Relaxed structures: F-43m AlAs(110) on P-3m1 CaCd2P2(10-11)

6 cells of AlAs(110) on 4 of CaCd2P2(10-11), with [1-10] along [2-1-1-3]; the film is strained by +2.7% and −3.0% in the plane and +0.7% along its normal. The learned potential PET-MAD placed the film on the substrate, for up to three pairs of terminations. DFT then relaxed up to 6 Å on each side of the interface, with the rest of the substrate held and the rest of the film rigid, and the same atoms of each slab alone.

The interface (54 Al, 54 As, 28 Ca, 56 Cd and 56 P atoms), relaxed in r2SCAN+rVV10:
248
Lattice="2.1387 7.9293 0 -14.9708 7.9293 0 0 0 53.76" pbc="T T F"
Cd 0.002 2.086 7.055
Cd -10.692 10.015 7.055
Cd -6.414 10.015 7.055
Cd -2.137 10.015 7.055
P -6.414 3.47 7.245
P -2.136 3.47 7.245
P -12.83 11.399 7.245
P -8.553 11.399 7.245
Ca -8.556 5.499 7.682
Ca -4.279 5.499 7.682
Ca -0.002 5.499 7.682
Ca -10.695 13.428 7.682
P -10.696 7.533 7.834
P -6.418 7.533 7.834
P -2.141 7.533 7.834
P -12.835 15.463 7.834
Cd -12.833 8.708 8.721
Cd -8.556 8.708 8.721
Cd -4.279 8.708 8.721
Cd -0.001 8.708 8.721
Cd -6.415 3.776 9.836
Cd -2.138 3.776 9.836
Cd -12.831 11.706 9.836
Cd -8.554 11.706 9.836
P -8.554 5.116 10.59
P -4.277 5.116 10.59
P 0.001 5.116 10.59
P -10.693 13.046 10.59
Ca -10.694 7.194 10.894
Ca -6.417 7.194 10.894
Ca -2.139 7.194 10.894
Ca -12.832 15.124 10.894
P -2.139 1.353 11.231
P -12.833 9.282 11.231
P -8.556 9.282 11.231
P -4.278 9.282 11.231
Cd -4.277 2.676 11.882
Cd 0 2.676 11.882
Cd -10.693 10.605 11.882
Cd -6.416 10.605 11.882
Cd -8.555 5.537 13.163
Cd -4.277 5.537 13.163
Cd 0 5.537 13.163
Cd -10.693 13.467 13.163
P -10.693 6.874 13.853
P -6.416 6.874 13.853
P -2.139 6.874 13.853
P -12.832 14.803 13.853
Ca -12.832 8.936 14.16
Ca -8.555 8.936 14.16
Ca -4.277 8.936 14.16
Ca 0 8.936 14.16
P -4.277 3.07 14.467
P 0 3.07 14.467
P -10.693 10.999 14.467
P -6.416 10.999 14.467
Cd -6.416 4.406 15.157
Cd -2.139 4.406 15.157
Cd -12.832 12.336 15.157
Cd -8.555 12.336 15.157
Cd -10.693 7.268 16.438
Cd -6.416 7.268 16.438
Cd -2.139 7.268 16.438
Cd -12.832 15.197 16.438
P -12.832 8.604 17.129
P -8.555 8.604 17.129
P -4.277 8.604 17.129
P 0 8.604 17.129
Ca -4.277 2.738 17.436
Ca 0 2.738 17.436
Ca -10.693 10.667 17.436
Ca -6.416 10.667 17.436
P -6.416 4.8 17.742
P -2.139 4.8 17.742
P -12.832 12.729 17.742
P -8.555 12.729 17.742
Cd -8.555 6.137 18.433
Cd -4.277 6.137 18.433
Cd 0 6.137 18.433
Cd -10.693 14.066 18.433
Cd -12.832 8.998 19.714
Cd -8.555 8.998 19.714
Cd -4.277 8.998 19.714
Cd 0 8.998 19.714
P -4.277 2.406 20.404
P 0 2.406 20.404
P -10.693 10.335 20.404
P -6.416 10.335 20.404
Ca -6.416 4.468 20.711
Ca -2.139 4.468 20.711
Ca -12.832 12.398 20.711
Ca -8.555 12.398 20.711
P -8.555 6.531 21.017
P -4.277 6.531 21.017
P 0 6.531 21.017
P -10.693 14.46 21.017
Cd -10.693 7.867 21.708
Cd -6.416 7.867 21.708
Cd -2.139 7.867 21.708
Cd -12.832 15.797 21.708
Cd -4.277 2.799 22.989
Cd 0 2.8 22.989
Cd -10.693 10.729 22.989
Cd -6.416 10.729 22.989
P -12.834 12.088 23.523
P -2.193 4.149 23.677
P -8.533 12.027 23.729
P -6.391 4.075 23.89
Ca -4.317 6.186 23.9
Ca -10.669 14.146 23.905
Ca -0.025 6.15 23.962
Ca -8.528 6.205 24.078
P 0.031 0.326 24.204
P -2.189 8.14 24.285
P -10.648 8.321 24.319
P -6.404 8.291 24.397
Cd -2.177 1.574 24.756
Cd -12.834 9.644 24.925
Cd -4.213 9.544 25.089
Cd -8.547 9.666 25.071
Cd -12.825 12.558 26.027
Cd -2.208 4.503 26.264
Cd -8.55 12.641 26.274
Cd -6.385 4.565 26.545
P -10.71 13.969 26.732
P 0.011 5.753 26.922
P -8.575 5.999 27.02
Ca -12.796 15.802 27.044
P -2.039 1.846 27.236
Ca -10.79 8.021 27.332
Ca -1.993 7.74 27.355
Ca -6.5 8 27.44
P -12.788 10.09 27.457
Cd -0.007 3.311 27.846
P -4.281 5.666 27.77
P -4.075 9.832 27.753
P -8.548 10.229 27.974
Cd -10.884 11.739 28.033
Cd -3.963 3.104 28.306
Cd -6.516 11.767 28.486
Al -5.152 5.665 30.114
As -0.761 6.714 30.205
Al -4.365 9.575 30.183
As -6.11 7.882 30.312
As -11.256 8.909 30.29
Al -9.301 10.45 30.338
As -1.811 2.747 30.356
As -10.166 12.814 30.41
As -6.993 4.005 30.478
Al -0.16 4.466 30.858
Al -10.729 6.657 30.88
Al 0.844 8.362 30.918
As -2.791 9.236 32.227
As -3.834 5.284 32.263
Al -12.563 9.363 32.291
Al -1.975 6.928 32.361
As -14.452 7.76 32.384
Al -7.199 8.072 32.436
As -7.971 10.373 32.405
As -13.392 11.718 32.378
Al -11.523 13.32 32.356
Al -3.082 2.965 32.454
As -9.042 6.41 32.539
Al -6.14 12.032 32.497
As -1.657 2.522 34.411
Al 0.208 4.156 34.424
Al -5.1 5.497 34.377
As -0.594 6.494 34.378
Al 1.28 8.114 34.427
As -11.282 9.144 34.389
Al -4.022 9.444 34.368
Al -9.386 10.752 34.379
As -10.203 13.084 34.415
As -6.922 3.829 34.485
Al -10.501 6.812 34.452
As -5.87 7.803 34.456
Al -2.984 2.837 36.431
As -3.77 5.162 36.431
As -9.116 6.483 36.431
Al -1.915 6.802 36.431
As -14.463 7.805 36.431
Al -7.262 8.123 36.431
As -2.7 9.127 36.431
Al -12.608 9.445 36.431
As -8.047 10.448 36.431
As -13.394 11.77 36.431
Al -6.192 12.088 36.431
Al -11.539 13.409 36.431
As -1.631 2.519 38.449
As -6.978 3.84 38.449
Al 0.224 4.158 38.449
Al -5.123 5.48 38.449
As -0.561 6.483 38.449
Al -10.47 6.801 38.449
As -5.908 7.805 38.449
Al 1.293 8.123 38.449
As -11.255 9.127 38.449
Al -4.054 9.445 38.449
Al -9.4 10.766 38.449
As -10.186 13.091 38.449
Al -2.984 2.837 40.467
As -3.77 5.162 40.467
As -9.116 6.483 40.467
Al -1.915 6.802 40.467
As -14.463 7.805 40.467
Al -7.262 8.123 40.467
As -2.7 9.127 40.467
Al -12.608 9.445 40.467
As -8.047 10.448 40.467
As -13.394 11.77 40.467
Al -6.192 12.088 40.467
Al -11.539 13.409 40.467
As -1.659 2.526 42.505
As -7.005 3.848 42.505
Al 0.206 4.163 42.46
Al -5.141 5.485 42.46
As -0.589 6.491 42.505
Al -10.487 6.806 42.46
As -5.936 7.813 42.505
Al 1.276 8.128 42.46
As -11.283 9.134 42.505
Al -4.071 9.449 42.46
Al -9.418 10.771 42.46
As -10.213 13.099 42.505
As -3.765 5.165 44.475
As -9.111 6.487 44.475
As -14.458 7.808 44.475
As -2.695 9.13 44.475
As -8.042 10.451 44.475
As -13.389 11.773 44.475
Al -2.975 2.84 44.591
Al -1.905 6.804 44.591
Al -7.252 8.126 44.591
Al -12.599 9.447 44.591
Al -6.183 12.091 44.591
Al -11.53 13.412 44.591
Al -0.194 4.27 46.062
Al -5.54 5.591 46.062
Al -10.887 6.913 46.062
Al 0.876 8.234 46.062
Al -4.471 9.556 46.062
Al -9.818 10.877 46.062
As -1.811 2.571 46.735
As -7.158 3.893 46.735
As -0.742 6.536 46.735
As -6.089 7.858 46.735
As -11.435 9.179 46.735
As -10.366 13.144 46.735

The strained slab of F-43m AlAs(110) alone (54 Al and 54 As atoms), relaxed in r2SCAN+rVV10:
108
Lattice="2.1387 7.9293 0 -14.9708 7.9293 0 0 0 30.24" pbc="T T F"
As -1.816 2.566 6.837
As -7.162 3.887 6.838
As -0.745 6.531 6.837
As -6.095 7.851 6.835
As -11.442 9.173 6.836
As -10.37 13.138 6.837
Al -0.196 4.264 7.509
Al -5.543 5.585 7.51
Al -10.89 6.906 7.509
Al 0.874 8.229 7.509
Al -4.474 9.549 7.509
Al -9.822 10.87 7.509
Al -2.976 2.834 8.981
Al -1.907 6.797 8.98
Al -7.255 8.118 8.98
Al -12.601 9.441 8.982
Al -6.184 12.083 8.981
Al -11.531 13.406 8.98
As -3.767 5.159 9.094
As -9.114 6.479 9.094
As -14.46 7.802 9.094
As -2.697 9.123 9.093
As -8.045 10.443 9.093
As -13.391 11.766 9.094
As -1.657 2.519 11.066
As -7.004 3.839 11.066
Al 0.207 4.156 11.109
Al -5.141 5.477 11.109
As -0.588 6.484 11.066
Al -10.487 6.798 11.109
As -5.936 7.804 11.066
Al 1.276 8.12 11.108
As -11.282 9.126 11.068
Al -4.071 9.441 11.109
Al -9.418 10.762 11.109
As -10.212 13.09 11.066
Al -2.985 2.83 13.101
As -3.771 5.155 13.101
As -9.117 6.477 13.101
Al -1.916 6.795 13.101
As -14.464 7.798 13.101
Al -7.263 8.116 13.101
As -2.701 9.12 13.101
Al -12.61 9.438 13.101
As -8.048 10.441 13.101
As -13.395 11.763 13.101
Al -6.194 12.081 13.101
Al -11.54 13.403 13.101
As -1.632 2.512 15.119
As -6.979 3.834 15.119
Al 0.223 4.152 15.119
Al -5.124 5.473 15.119
As -0.563 6.477 15.119
Al -10.471 6.795 15.119
As -5.909 7.798 15.119
Al 1.292 8.116 15.119
As -11.256 9.12 15.119
Al -4.055 9.438 15.119
Al -9.402 10.759 15.119
As -10.187 13.084 15.119
Al -2.985 2.83 17.138
As -3.771 5.155 17.137
As -9.117 6.477 17.137
Al -1.916 6.795 17.138
As -14.464 7.798 17.137
Al -7.263 8.116 17.138
As -2.701 9.12 17.137
Al -12.61 9.438 17.138
As -8.048 10.441 17.137
As -13.395 11.763 17.137
Al -6.194 12.081 17.138
Al -11.54 13.403 17.138
Al 0.205 4.156 19.13
Al -5.142 5.478 19.13
Al -10.488 6.799 19.13
Al 1.274 8.121 19.13
Al -4.072 9.443 19.13
Al -9.419 10.764 19.13
As -1.66 2.52 19.175
As -7.006 3.841 19.175
As -0.59 6.484 19.175
As -5.937 7.806 19.175
As -11.284 9.128 19.175
As -10.214 13.092 19.175
As -3.766 5.158 21.145
As -9.113 6.48 21.145
As -14.459 7.801 21.145
As -2.697 9.123 21.145
As -8.043 10.444 21.145
As -13.39 11.766 21.145
Al -2.976 2.833 21.261
Al -1.907 6.798 21.261
Al -7.253 8.119 21.261
Al -12.6 9.441 21.261
Al -6.184 12.084 21.261
Al -11.531 13.405 21.261
Al -0.195 4.263 22.732
Al -5.541 5.585 22.732
Al -10.888 6.906 22.732
Al 0.875 8.228 22.732
Al -4.472 9.549 22.732
Al -9.819 10.871 22.732
As -1.812 2.565 23.405
As -7.159 3.886 23.405
As -0.743 6.529 23.405
As -6.09 7.851 23.405
As -11.437 9.173 23.405
As -10.367 13.137 23.405
